Relaxed structures: P41212 Ti5Si4(001) on Pm-3m LuPd(100)

1 cell of Ti5Si4(001) on 4 of LuPd(100), with [010] along [010]; the film is strained by +1.7% and +1.7% in the plane and −0.7% along its normal. The learned potential PET-MAD placed the film on the substrate, for up to three pairs of terminations. DFT then relaxed up to 6 Å on each side of the interface, with the rest of the substrate held and the rest of the film rigid, and the same atoms of each slab alone.

The interface (16 Lu, 16 Pd, 16 Si and 20 Ti atoms), relaxed in r2SCAN+rVV10:
68
Lattice="6.791 0 0 0 6.791 0 0 0 38.4" pbc="T T F"
Lu 0.005 3.394 7.056
Lu 3.401 3.394 7.056
Lu 0.005 6.789 7.056
Lu 3.401 6.789 7.056
Pd 1.7 1.696 8.603
Pd 5.095 1.696 8.603
Pd 1.7 5.091 8.603
Pd 5.095 5.091 8.603
Lu 0.003 0.001 10.397
Lu 3.398 0.001 10.397
Lu 0.003 3.397 10.397
Lu 3.398 3.397 10.397
Pd 1.698 1.698 12.069
Pd 5.093 1.698 12.069
Pd 1.698 5.093 12.069
Pd 5.093 5.093 12.069
Lu 0 0 13.766
Lu 3.396 0 13.766
Lu 0 3.396 13.766
Lu 3.396 3.396 13.766
Pd 1.679 5.145 15.145
Pd 5.055 1.731 15.259
Pd 1.659 1.615 15.464
Pd 5.161 5.104 15.485
Lu 3.07 3.694 16.939
Lu 3.799 0.345 17.318
Lu 0.481 6.253 17.338
Lu 6.38 2.928 17.387
Pd 1.782 1.873 18.374
Pd 4.91 4.957 18.391
Pd 1.949 4.674 19.43
Pd 6.176 0.548 19.485
Ti 4.165 2.493 19.953
Si 2.081 0.262 20.051
Si 6.282 4.455 20.273
Ti 0.823 2.447 20.901
Ti 4.232 5.902 20.865
Si 2.81 3.833 21.595
Si 5.504 1.148 21.718
Ti 0.731 5.876 22.086
Ti 2.953 1.278 22.361
Ti 5.186 3.539 22.805
Si 3.157 5.566 23.195
Si 0.41 1.511 23.357
Ti 1.827 3.475 23.903
Ti 5.172 0.075 23.969
Si 6.601 4.902 24.489
Si 3.846 2.151 24.658
Ti 1.815 0.11 25.028
Ti 4.021 4.705 25.442
Ti 6.258 2.497 25.821
Si 1.487 4.509 26.197
Si 4.236 0.483 26.389
Ti 6.197 5.846 26.872
Ti 2.808 2.504 26.974
Si 0.843 1.084 27.5
Si 4.915 3.826 27.69
Ti 2.835 5.819 28.034
Ti 0.648 3.639 28.459
Ti 5.252 1.418 28.908
Si 0.379 6.226 29.176
Si 3.201 3.438 29.328
Ti 1.846 1.391 29.924
Ti 5.308 4.782 30.025
Si 3.771 6.684 30.544
Ti 1.755 4.935 30.76
Si 6.749 2.824 30.864
Ti 6.26 0.344 31.325

The slab of Pm-3m LuPd(100) alone (16 Lu and 16 Pd atoms), relaxed in r2SCAN+rVV10:
32
Lattice="6.791 0 0 0 6.791 0 0 0 25.6" pbc="T T F"
Lu 0.005 3.394 7.008
Lu 3.401 3.394 7.008
Lu 0.005 6.789 7.008
Lu 3.401 6.789 7.008
Pd 1.7 1.696 8.555
Pd 5.095 1.696 8.555
Pd 1.7 5.091 8.555
Pd 5.095 5.091 8.555
Lu 0.003 0.001 10.349
Lu 3.398 0.001 10.349
Lu 0.003 3.397 10.349
Lu 3.398 3.397 10.349
Pd 1.698 1.698 12.02
Pd 5.093 1.698 12.02
Pd 1.698 5.093 12.02
Pd 5.093 5.093 12.02
Lu 0 0 13.718
Lu 3.396 0 13.718
Lu 0 3.396 13.718
Lu 3.396 3.396 13.718
Pd 1.672 1.671 15.38
Pd 5.118 1.671 15.382
Pd 1.672 5.121 15.383
Pd 5.119 5.121 15.384
Lu 3.394 3.396 17.029
Lu 3.394 0.001 17.111
Lu 0 3.395 17.106
Lu 6.79 0.001 17.191
Pd 1.741 1.745 18.487
Pd 5.047 1.746 18.486
Pd 1.74 5.046 18.484
Pd 5.048 5.046 18.483

The strained slab of P41212 Ti5Si4(001) alone (16 Si and 20 Ti atoms), relaxed in r2SCAN+rVV10:
36
Lattice="6.791 0 0 0 6.791 0 0 0 25.6" pbc="T T F"
Si 2.302 0.647 7.084
Ti 4.181 2.487 7.239
Si 5.993 4.316 7.55
Ti 0.803 2.455 8.022
Ti 4.151 5.959 7.955
Si 2.725 3.931 8.648
Si 5.595 1.056 8.744
Ti 0.768 5.932 9.002
Ti 2.996 1.35 9.532
Ti 5.128 3.46 10.009
Si 3.143 5.603 10.286
Si 0.421 1.507 10.44
Ti 1.82 3.49 11.019
Ti 5.167 0.098 11.083
Si 6.597 4.923 11.571
Si 3.824 2.16 11.805
Ti 1.817 0.14 12.141
Ti 4.008 4.724 12.556
Ti 6.245 2.517 12.935
Si 1.474 4.528 13.311
Si 4.223 0.503 13.503
Ti 6.184 5.866 13.986
Ti 2.795 2.523 14.088
Si 0.83 1.103 14.614
Si 4.902 3.845 14.804
Ti 2.822 5.839 15.148
Ti 0.635 3.659 15.573
Ti 5.239 1.438 16.022
Si 0.366 6.246 16.29
Si 3.188 3.458 16.443
Ti 1.832 1.41 17.038
Ti 5.295 4.802 17.139
Si 3.758 6.703 17.658
Ti 1.742 4.955 17.874
Si 6.736 2.843 17.978
Ti 6.247 0.363 18.439

The interface (16 Lu, 16 Pd, 16 Si and 20 Ti atoms), relaxed in r2SCAN+rVV10:
68
Lattice="6.791 0 0 0 6.791 0 0 0 38.4" pbc="T T F"
Lu 0.005 3.394 7.155
Lu 3.401 3.394 7.155
Lu 0.005 6.789 7.155
Lu 3.401 6.789 7.155
Pd 1.7 1.696 8.702
Pd 5.095 1.696 8.702
Pd 1.7 5.091 8.702
Pd 5.095 5.091 8.702
Lu 0.003 0.001 10.496
Lu 3.398 0.001 10.496
Lu 0.003 3.397 10.496
Lu 3.398 3.397 10.496
Pd 1.698 1.698 12.168
Pd 5.093 1.698 12.168
Pd 1.698 5.093 12.168
Pd 5.093 5.093 12.168
Lu 0 0 13.865
Lu 3.396 0 13.865
Lu 0 3.396 13.865
Lu 3.396 3.396 13.865
Pd 1.699 1.623 15.511
Pd 5.116 1.735 15.549
Pd 5.177 5.055 15.469
Pd 1.55 5.162 15.592
Lu 3.315 3.37 16.95
Lu 3.56 6.594 17.237
Lu 6.749 0.152 17.264
Lu 6.665 3.485 17.568
Pd 2.108 1.575 18.527
Pd 1.536 5.332 18.61
Pd 4.929 1.804 18.765
Pd 5.253 5.897 19.849
Ti 3.152 3.81 19.895
Si 2.806 6.38 20.421
Ti 0.619 1.603 20.472
Si 5.624 3.512 20.625
Ti 4.145 1.538 21.299
Ti 0.805 4.918 21.294
Si 6.14 0.058 21.981
Si 2.158 2.886 22.059
Ti 4.125 4.837 22.426
Ti 1.923 0.298 22.788
Ti 6.51 2.491 23.206
Si 4.437 0.466 23.605
Si 1.735 4.537 23.76
Ti 6.541 5.924 24.307
Ti 3.141 2.493 24.375
Si 5.117 3.899 24.893
Si 1.066 1.163 25.069
Ti 3.108 5.944 25.459
Ti 5.309 1.332 25.852
Ti 0.726 3.573 26.233
Si 5.506 5.587 26.591
Si 2.739 1.552 26.801
Ti 4.169 3.509 27.309
Ti 0.728 0.109 27.362
Si 2.133 4.929 27.945
Si 6.202 2.228 28.089
Ti 4.206 0.111 28.408
Ti 6.36 4.748 28.839
Ti 1.791 2.544 29.356
Si 3.777 4.48 29.643
Si 6.628 0.544 29.713
Ti 5.198 2.569 30.414
Ti 1.772 5.89 30.351
Si 3.338 0.971 30.828
Ti 5.153 5.935 31.129
Si 0.25 4.081 31.234

The strained slab of P41212 Ti5Si4(001) alone (16 Si and 20 Ti atoms), relaxed in r2SCAN+rVV10:
36
Lattice="6.791 0 0 0 6.791 0 0 0 25.6" pbc="T T F"
Ti 3.126 3.798 7.15
Si 2.598 6.268 7.581
Ti 0.816 1.554 7.746
Si 5.602 3.311 7.904
Ti 4.027 1.408 8.445
Ti 0.705 4.824 8.559
Si 6.133 0.072 9.149
Si 2.196 2.887 9.295
Ti 4.104 4.827 9.54
Ti 1.901 0.284 10.019
Ti 6.553 2.467 10.45
Si 4.433 0.456 10.785
Si 1.728 4.515 10.983
Ti 6.533 5.922 11.502
Ti 3.141 2.477 11.605
Si 5.118 3.891 12.09
Si 1.071 1.141 12.287
Ti 3.109 5.929 12.664
Ti 5.31 1.317 13.056
Ti 0.727 3.558 13.438
Si 5.507 5.572 13.795
Si 2.74 1.537 14.006
Ti 4.17 3.494 14.514
Ti 0.729 0.094 14.567
Si 2.134 4.914 15.15
Si 6.203 2.212 15.294
Ti 4.207 0.095 15.613
Ti 6.361 4.733 16.043
Ti 1.792 2.529 16.561
Si 3.778 4.465 16.848
Si 6.629 0.529 16.917
Ti 5.199 2.554 17.619
Ti 1.773 5.875 17.555
Si 3.339 0.956 18.033
Ti 5.154 5.92 18.334
Si 0.251 4.066 18.438

The interface (16 Lu, 16 Pd, 16 Si and 20 Ti atoms), relaxed in r2SCAN+rVV10:
68
Lattice="6.791 0 0 0 6.791 0 0 0 38.4" pbc="T T F"
Lu 0.005 3.394 7.053
Lu 3.401 3.394 7.053
Lu 0.005 6.789 7.053
Lu 3.401 6.789 7.053
Pd 1.7 1.696 8.599
Pd 5.095 1.696 8.599
Pd 1.7 5.091 8.599
Pd 5.095 5.091 8.599
Lu 0.003 0.001 10.393
Lu 3.398 0.001 10.393
Lu 0.003 3.397 10.393
Lu 3.398 3.397 10.393
Pd 1.698 1.698 12.065
Pd 5.093 1.698 12.065
Pd 1.698 5.093 12.065
Pd 5.093 5.093 12.065
Lu 0 0 13.763
Lu 3.396 0 13.763
Lu 0 3.396 13.763
Lu 3.396 3.396 13.763
Pd 1.73 5.119 15.218
Pd 5.145 1.773 15.296
Pd 1.532 1.719 15.499
Pd 5.083 4.986 15.488
Lu 3.56 0.23 16.95
Lu 3.045 3.602 17.134
Lu 0.26 6.421 17.17
Lu 6.289 2.923 17.615
Pd 4.99 5.209 18.436
Pd 1.725 1.636 18.506
Pd 4.672 1.122 19.314
Pd 2.421 5.909 19.325
Si 1.559 3.772 19.696
Ti 4.272 3.629 20.379
Ti 6.633 5.917 20.373
Ti 2.165 1.522 21.097
Si 4.091 6.208 21.134
Si 0.009 3.438 21.463
Ti 5.392 1.452 21.979
Ti 2.055 4.86 22.076
Si 0.684 0.097 22.642
Si 3.493 2.885 22.772
Ti 5.451 4.903 23.104
Ti 3.251 0.296 23.512
Ti 1.048 2.505 23.921
Si 5.775 0.486 24.307
Si 3.067 4.544 24.477
Ti 1.081 5.951 25.012
Ti 4.479 2.513 25.079
Si 6.45 3.927 25.602
Si 2.39 1.186 25.79
Ti 4.456 5.962 26.165
Ti 6.658 1.362 26.548
Ti 2.065 3.578 26.945
Si 0.075 5.599 27.311
Si 4.082 1.583 27.475
Ti 5.516 3.545 28.03
Ti 2.06 0.141 28.1
Si 3.477 4.954 28.653
Si 0.747 2.241 28.813
Ti 5.532 0.151 29.058
Ti 0.951 4.743 29.607
Ti 3.181 2.557 29.852
Si 5.154 4.625 30.4
Si 1.035 0.521 30.493
Ti 3.094 6.005 30.974
Ti 6.454 2.617 31.054
Si 4.636 1.049 31.345

The strained slab of P41212 Ti5Si4(001) alone (16 Si and 20 Ti atoms), relaxed in r2SCAN+rVV10:
36
Lattice="6.791 0 0 0 6.791 0 0 0 25.6" pbc="T T F"
Si 1.568 4.005 7.011
Ti 6.498 5.775 7.706
Ti 4.235 3.749 7.753
Ti 2.065 1.727 8.438
Si 4.06 6.218 8.38
Si 6.773 3.4 8.678
Ti 5.332 1.45 9.237
Ti 2.027 4.898 9.375
Si 0.632 0.113 9.85
Si 3.491 2.926 10.051
Ti 5.452 4.877 10.385
Ti 3.202 0.338 10.746
Ti 1.02 2.522 11.175
Si 5.741 0.498 11.553
Si 3.041 4.565 11.764
Ti 4.455 2.526 12.343
Ti 1.049 5.971 12.254
Si 6.427 3.943 12.86
Si 2.366 1.202 13.047
Ti 4.433 5.978 13.422
Ti 6.635 1.377 13.805
Ti 2.042 3.593 14.202
Si 0.052 5.615 14.568
Si 4.059 1.599 14.733
Ti 5.493 3.561 15.288
Ti 2.036 0.157 15.357
Si 3.454 4.97 15.911
Si 0.724 2.257 16.07
Ti 5.509 0.167 16.315
Ti 0.928 4.759 16.864
Ti 3.157 2.573 17.109
Si 5.131 4.641 17.657
Si 1.012 0.537 17.751
Ti 3.071 6.021 18.232
Ti 6.431 2.632 18.311
Si 4.613 1.064 18.602
